Relaxed structures from a DFT study of CH2CCHC adsorbed on Co/Si-terminated CoSi(100)

They can include metastable forms and reference structures, such as a clean host or a free molecule. Learned potentials proposed many of the starting structures, and made any amorphous part.

A slab (C4Co48H3Si48), relaxed in rev-vdW-DF2 with the first 48 atoms held:
103
Lattice="12.4992 0 0 -3.1248 9.3744 0 0 0 22.5" pbc="T T F"
Co 0 2.219 6
Co 6.25 2.219 6
Co 3.125 5.344 6
Co 9.374 5.344 6
Co 0 8.469 6
Co 6.25 8.469 6
Si 0.983 0 6.055
Si 7.232 0 6.055
Si 4.107 3.125 6.055
Si 10.357 3.125 6.055
Si 0.983 6.25 6.055
Si 7.232 6.25 6.055
Si 4.687 0.58 6.874
Si 10.937 0.58 6.874
Co 2.468 1.562 6.929
Co 8.718 1.562 6.929
Si 1.562 3.704 6.874
Si 7.812 3.704 6.874
Co -0.657 4.687 6.929
Co 5.593 4.687 6.929
Si -1.562 6.829 6.874
Si 4.687 6.829 6.874
Co 2.468 7.812 6.929
Co 8.718 7.812 6.929
Co 4.687 2.468 8.21
Co 10.937 2.468 8.21
Co 1.562 5.593 8.21
Co 7.812 5.593 8.21
Co -1.562 8.718 8.21
Co 4.687 8.718 8.21
Si 0.58 1.562 8.264
Si 6.829 1.562 8.264
Si 3.704 4.687 8.264
Si 9.954 4.687 8.264
Si 0.58 7.812 8.264
Si 6.829 7.812 8.264
Co 5.344 0 9.139
Co 11.594 0 9.139
Si 3.125 0.983 9.084
Si 9.374 0.983 9.084
Co 2.219 3.125 9.139
Co 8.469 3.125 9.139
Si 0 4.107 9.084
Si 6.25 4.107 9.084
Co -0.906 6.25 9.139
Co 5.344 6.25 9.139
Si 3.125 7.232 9.084
Si 9.374 7.232 9.084
Co 0.003 2.217 10.43
Co 6.269 2.208 10.429
Co 9.383 5.336 10.424
Co 3.143 5.356 10.424
Co 0.002 8.47 10.398
Co 6.258 8.468 10.428
Si 0.974 0.009 10.475
Si 4.116 3.117 10.486
Si 10.358 3.125 10.514
Si 0.987 6.244 10.473
Si 7.234 6.248 10.497
Si 4.105 9.368 10.512
Si 4.708 0.581 11.308
Si 10.94 0.577 11.312
Co 2.487 1.545 11.291
Co 8.736 1.53 11.329
Si 1.559 3.676 11.301
Si 7.823 3.686 11.307
Co 5.622 4.65 11.304
Si -1.573 6.817 11.298
Si 4.711 6.817 11.303
Co 8.726 7.787 11.312
Co -0.644 4.669 11.361
Co 2.489 7.789 11.36
Co 4.738 2.472 12.613
Co 1.621 5.554 12.577
Co 7.881 5.617 12.618
Si 0.556 7.891 12.629
Co 4.698 8.707 12.641
Co -1.541 8.772 12.58
Co 10.983 2.498 12.659
Si 3.762 4.664 12.807
Si 9.997 4.702 12.841
Si 0.625 1.54 12.856
Si 6.835 1.488 12.889
Si 6.852 7.802 12.867
Co 2.243 3.071 13.413
Co 8.459 3.071 13.407
Co 5.372 6.173 13.398
Co -0.845 6.333 13.445
Co 8.457 9.325 13.414
Si 9.453 0.933 13.48
Si 3.18 0.975 13.482
Si 0.099 3.975 13.549
Si 6.361 4.049 13.461
Si 9.482 7.223 13.482
Si 3.248 7.09 13.576
Co 2.096 9.242 13.552
C 0.72 5.536 14.321
C 2.038 7.561 14.977
C 0.933 6.603 15.197
C 2.16 8.814 15.616
H 3.149 9.238 15.811
H 0.418 6.656 16.165
H 1.365 9.157 16.286

A slab (C4Co48H3Si48), relaxed in rev-vdW-DF2 with the first 48 atoms held:
103
Lattice="12.4992 0 0 -3.1248 9.3744 0 0 0 22.5" pbc="T T F"
Co 0 2.219 6
Co 6.25 2.219 6
Co 3.125 5.344 6
Co 9.374 5.344 6
Co 0 8.469 6
Co 6.25 8.469 6
Si 0.983 0 6.055
Si 7.232 0 6.055
Si 4.107 3.125 6.055
Si 10.357 3.125 6.055
Si 0.983 6.25 6.055
Si 7.232 6.25 6.055
Si 4.687 0.58 6.874
Si 10.937 0.58 6.874
Co 2.468 1.562 6.929
Co 8.718 1.562 6.929
Si 1.562 3.704 6.874
Si 7.812 3.704 6.874
Co -0.657 4.687 6.929
Co 5.593 4.687 6.929
Si -1.562 6.829 6.874
Si 4.687 6.829 6.874
Co 2.468 7.812 6.929
Co 8.718 7.812 6.929
Co 4.687 2.468 8.21
Co 10.937 2.468 8.21
Co 1.562 5.593 8.21
Co 7.812 5.593 8.21
Co -1.562 8.718 8.21
Co 4.687 8.718 8.21
Si 0.58 1.562 8.264
Si 6.829 1.562 8.264
Si 3.704 4.687 8.264
Si 9.954 4.687 8.264
Si 0.58 7.812 8.264
Si 6.829 7.812 8.264
Co 5.344 0 9.139
Co 11.594 0 9.139
Si 3.125 0.983 9.084
Si 9.374 0.983 9.084
Co 2.219 3.125 9.139
Co 8.469 3.125 9.139
Si 0 4.107 9.084
Si 6.25 4.107 9.084
Co -0.906 6.25 9.139
Co 5.344 6.25 9.139
Si 3.125 7.232 9.084
Si 9.374 7.232 9.084
Co 0.004 2.21 10.444
Co 6.26 2.214 10.43
Co 3.13 5.337 10.424
Co 9.383 5.338 10.425
Co 0.022 8.471 10.413
Co 6.247 8.464 10.415
Si 7.236 0.011 10.508
Si 4.103 3.124 10.492
Si 10.361 3.125 10.511
Si 7.229 6.245 10.485
Si 0.991 6.254 10.478
Si -2.134 9.364 10.457
Si 4.69 0.581 11.303
Si 10.929 0.556 11.31
Co 2.476 1.545 11.309
Co 8.755 1.534 11.344
Si 1.541 3.695 11.343
Si 7.812 3.703 11.29
Co -0.637 4.678 11.321
Co 5.597 4.661 11.307
Si -1.558 6.823 11.274
Si 4.683 6.82 11.301
Co 2.494 7.798 11.306
Co 8.729 7.794 11.3
Co 4.713 2.493 12.622
Co 7.846 5.624 12.607
Co 1.647 5.662 12.602
Co -1.508 8.725 12.578
Co 4.734 8.745 12.643
Co 10.974 2.42 12.674
Si 0.644 1.409 12.752
Si 3.715 4.647 12.838
Si 9.995 4.713 12.829
Si 0.621 7.842 12.827
Si 6.828 7.772 12.774
Si 6.84 1.58 12.861
Co 8.445 3.118 13.369
Co 5.313 6.189 13.408
Co -0.944 6.315 13.414
Co 8.488 9.168 13.447
Co 2.215 9.342 13.407
Si 3.22 0.941 13.49
Co 2.181 3.074 13.483
Si 6.34 4.082 13.464
Si 3.221 7.212 13.477
Si 9.461 7.158 13.471
Si 9.302 0.933 13.614
Si 0.138 4.426 13.598
C -0.001 2.646 14.076
C 11.284 2.289 14.75
C 10.718 0.906 14.873
H 10.785 3.064 15.348
C 8.234 9.201 15.504
H 7.658 8.318 15.791
H 12.271 0.005 16.083

A slab (C4Co48H3Si48), relaxed in rev-vdW-DF2 with the first 48 atoms held:
103
Lattice="12.4992 0 0 -3.1248 9.3744 0 0 0 22.5" pbc="T T F"
Co 0 2.219 6
Co 6.25 2.219 6
Co 3.125 5.344 6
Co 9.374 5.344 6
Co 0 8.469 6
Co 6.25 8.469 6
Si 0.983 0 6.055
Si 7.232 0 6.055
Si 4.107 3.125 6.055
Si 10.357 3.125 6.055
Si 0.983 6.25 6.055
Si 7.232 6.25 6.055
Si 4.687 0.58 6.874
Si 10.937 0.58 6.874
Co 2.468 1.562 6.929
Co 8.718 1.562 6.929
Si 1.562 3.704 6.874
Si 7.812 3.704 6.874
Co -0.657 4.687 6.929
Co 5.593 4.687 6.929
Si -1.562 6.829 6.874
Si 4.687 6.829 6.874
Co 2.468 7.812 6.929
Co 8.718 7.812 6.929
Co 4.687 2.468 8.21
Co 10.937 2.468 8.21
Co 1.562 5.593 8.21
Co 7.812 5.593 8.21
Co -1.562 8.718 8.21
Co 4.687 8.718 8.21
Si 0.58 1.562 8.264
Si 6.829 1.562 8.264
Si 3.704 4.687 8.264
Si 9.954 4.687 8.264
Si 0.58 7.812 8.264
Si 6.829 7.812 8.264
Co 5.344 0 9.139
Co 11.594 0 9.139
Si 3.125 0.983 9.084
Si 9.374 0.983 9.084
Co 2.219 3.125 9.139
Co 8.469 3.125 9.139
Si 0 4.107 9.084
Si 6.25 4.107 9.084
Co -0.906 6.25 9.139
Co 5.344 6.25 9.139
Si 3.125 7.232 9.084
Si 9.374 7.232 9.084
Co 0.011 2.219 10.429
Co 3.134 5.329 10.43
Co 9.38 5.338 10.418
Co 0.008 8.476 10.417
Co 6.27 8.468 10.41
Si 0.988 0.019 10.492
Co 6.239 2.205 10.458
Si 10.353 3.129 10.486
Si 0.98 6.249 10.489
Si 7.236 6.256 10.471
Si 4.111 9.358 10.459
Si 4.109 3.116 10.553
Si 4.691 0.557 11.323
Si 10.94 0.584 11.296
Co 2.517 1.54 11.346
Co 8.731 1.546 11.292
Si 1.562 3.711 11.29
Si 7.793 3.703 11.331
Co -0.654 4.667 11.301
Co 5.606 4.67 11.348
Si -1.566 6.818 11.293
Si 4.682 6.814 11.281
Co 2.481 7.783 11.296
Co 8.735 7.803 11.294
Co 10.954 2.502 12.613
Co 1.598 5.632 12.612
Co 7.905 5.675 12.585
Co -1.536 8.733 12.595
Co 4.745 8.723 12.575
Si 6.917 1.416 12.726
Si 0.574 1.593 12.834
Co 4.716 2.376 12.811
Si 9.97 4.657 12.836
Si 0.587 7.808 12.817
Si 6.876 7.853 12.821
Si 3.751 4.708 12.897
Co 2.178 3.129 13.368
Co -0.932 6.202 13.4
Co 5.3 6.338 13.422
Co 2.259 9.221 13.43
Co 8.468 9.348 13.401
Si 9.472 0.945 13.486
Co 8.444 3.073 13.466
Si 0.081 4.095 13.459
Si 3.196 7.183 13.483
Si 9.467 7.218 13.471
Si 2.951 0.924 13.625
Si 6.408 4.482 13.616
C 6.382 2.706 14.052
C 4.81 0.906 14.854
C 5.314 2.254 14.89
C 3.501 0.668 15.485
H 4.867 2.964 15.604
H 0.153 9.007 15.762
H 3.141 1.407 16.218

A slab (C4Co48H3Si48), relaxed in rev-vdW-DF2 with the first 48 atoms held:
103
Lattice="12.4992 0 0 -3.1248 9.3744 0 0 0 22.5" pbc="T T F"
Co 0 2.219 6
Co 6.25 2.219 6
Co 3.125 5.344 6
Co 9.374 5.344 6
Co 0 8.469 6
Co 6.25 8.469 6
Si 0.983 0 6.055
Si 7.232 0 6.055
Si 4.107 3.125 6.055
Si 10.357 3.125 6.055
Si 0.983 6.25 6.055
Si 7.232 6.25 6.055
Si 4.687 0.58 6.874
Si 10.937 0.58 6.874
Co 2.468 1.562 6.929
Co 8.718 1.562 6.929
Si 1.562 3.704 6.874
Si 7.812 3.704 6.874
Co -0.657 4.687 6.929
Co 5.593 4.687 6.929
Si -1.562 6.829 6.874
Si 4.687 6.829 6.874
Co 2.468 7.812 6.929
Co 8.718 7.812 6.929
Co 4.687 2.468 8.21
Co 10.937 2.468 8.21
Co 1.562 5.593 8.21
Co 7.812 5.593 8.21
Co -1.562 8.718 8.21
Co 4.687 8.718 8.21
Si 0.58 1.562 8.264
Si 6.829 1.562 8.264
Si 3.704 4.687 8.264
Si 9.954 4.687 8.264
Si 0.58 7.812 8.264
Si 6.829 7.812 8.264
Co 5.344 0 9.139
Co 11.594 0 9.139
Si 3.125 0.983 9.084
Si 9.374 0.983 9.084
Co 2.219 3.125 9.139
Co 8.469 3.125 9.139
Si 0 4.107 9.084
Si 6.25 4.107 9.084
Co -0.906 6.25 9.139
Co 5.344 6.25 9.139
Si 3.125 7.232 9.084
Si 9.374 7.232 9.084
Co 0.004 2.212 10.425
Co 6.262 2.225 10.434
Co 3.127 5.338 10.419
Co 9.397 5.339 10.411
Co 0.01 8.467 10.429
Co 6.268 8.464 10.435
Si 0.98 0.003 10.492
Si 7.243 0.008 10.512
Si 4.104 3.122 10.497
Si 10.362 3.126 10.48
Si 7.245 6.237 10.454
Si 0.984 6.255 10.494
Si 4.694 0.573 11.305
Si 10.921 0.575 11.336
Co 2.478 1.534 11.31
Co 8.727 1.554 11.337
Si 1.561 3.691 11.3
Si 7.815 3.705 11.28
Co -0.637 4.667 11.303
Co 5.58 4.692 11.329
Si -1.553 6.826 11.299
Si 4.687 6.812 11.305
Co 2.496 7.796 11.302
Co 8.741 7.789 11.293
Co 4.725 2.485 12.619
Co 10.996 2.527 12.606
Co 1.609 5.617 12.617
Co 7.863 5.614 12.574
Co -1.529 8.739 12.616
Co 4.773 8.664 12.641
Si 6.867 7.683 12.711
Si 0.588 1.524 12.846
Si 3.71 4.651 12.839
Si 9.992 4.714 12.83
Si 0.61 7.814 12.845
Si 6.875 1.56 12.892
Co 2.194 3.062 13.402
Co 8.41 3.213 13.425
Si 6.313 4.052 13.439
Co -0.899 6.209 13.397
Co 2.219 9.332 13.415
Co 8.446 9.292 13.444
Si 3.218 0.942 13.467
Si 0.097 4.075 13.47
Si 3.171 7.201 13.451
Si 9.475 7.182 13.475
Si 9.439 1.294 13.605
Co 5.329 6.121 13.565
C 6.44 8.941 14.122
C 5.731 6.96 15.26
C 6.187 8.215 15.37
C 5.324 5.702 15.65
H 6.069 4.972 15.991
H 4.307 5.517 16.012
H 6.394 8.679 16.343

A slab (C4Co48H3Si48), relaxed in rev-vdW-DF2 with the first 48 atoms held:
103
Lattice="12.4992 0 0 -3.1248 9.3744 0 0 0 22.5" pbc="T T F"
Co 0 2.219 6
Co 6.25 2.219 6
Co 3.125 5.344 6
Co 9.374 5.344 6
Co 0 8.469 6
Co 6.25 8.469 6
Si 0.983 0 6.055
Si 7.232 0 6.055
Si 4.107 3.125 6.055
Si 10.357 3.125 6.055
Si 0.983 6.25 6.055
Si 7.232 6.25 6.055
Si 4.687 0.58 6.874
Si 10.937 0.58 6.874
Co 2.468 1.562 6.929
Co 8.718 1.562 6.929
Si 1.562 3.704 6.874
Si 7.812 3.704 6.874
Co -0.657 4.687 6.929
Co 5.593 4.687 6.929
Si -1.562 6.829 6.874
Si 4.687 6.829 6.874
Co 2.468 7.812 6.929
Co 8.718 7.812 6.929
Co 4.687 2.468 8.21
Co 10.937 2.468 8.21
Co 1.562 5.593 8.21
Co 7.812 5.593 8.21
Co -1.562 8.718 8.21
Co 4.687 8.718 8.21
Si 0.58 1.562 8.264
Si 6.829 1.562 8.264
Si 3.704 4.687 8.264
Si 9.954 4.687 8.264
Si 0.58 7.812 8.264
Si 6.829 7.812 8.264
Co 5.344 0 9.139
Co 11.594 0 9.139
Si 3.125 0.983 9.084
Si 9.374 0.983 9.084
Co 2.219 3.125 9.139
Co 8.469 3.125 9.139
Si 0 4.107 9.084
Si 6.25 4.107 9.084
Co -0.906 6.25 9.139
Co 5.344 6.25 9.139
Si 3.125 7.232 9.084
Si 9.374 7.232 9.084
Co 0.01 2.227 10.431
Co 6.265 2.219 10.423
Co 9.385 5.339 10.417
Co 3.147 5.354 10.425
Co 0.009 8.468 10.413
Co 6.263 8.461 10.421
Si 0.981 0.008 10.476
Si 4.113 3.128 10.489
Si 10.355 3.127 10.505
Si 7.236 6.24 10.499
Si 0.992 6.253 10.489
Si 4.101 9.368 10.499
Si 4.709 0.583 11.31
Si 10.939 0.561 11.306
Co 2.482 1.546 11.299
Co 8.729 1.526 11.311
Si 1.573 3.689 11.302
Si 7.829 3.69 11.304
Co -0.659 4.688 11.341
Co 5.622 4.654 11.318
Si -1.556 6.82 11.296
Si 4.705 6.807 11.305
Co 8.732 7.78 11.311
Co 2.479 7.793 11.377
Co 4.722 2.498 12.604
Co 10.981 2.472 12.62
Co 1.619 5.575 12.583
Co 7.895 5.608 12.627
Co -1.541 8.739 12.576
Co 4.718 8.704 12.596
Si 0.579 7.85 12.743
Si 0.61 1.533 12.848
Si 6.85 7.794 12.842
Si 6.844 1.53 12.877
Si 3.731 4.673 12.86
Si 10.019 4.664 12.911
Co 2.205 3.067 13.426
Co 8.469 3.063 13.397
Co 5.376 6.173 13.403
Co 8.463 9.304 13.417
Si 9.453 0.923 13.466
Si 3.2 0.955 13.461
Si 0.094 4.037 13.483
Si 6.367 4.046 13.465
Co -0.789 6.178 13.501
Si 9.488 7.19 13.459
Co 2.174 9.332 13.512
Si 3.259 7.134 13.584
C 0.182 6.708 14.85
C 2.337 7.92 15.057
H 6.979 0.048 15.498
C 2.791 9.171 15.525
C 1.123 7.279 15.608
H 5.328 0.328 16.28
H 0.978 7.329 16.695
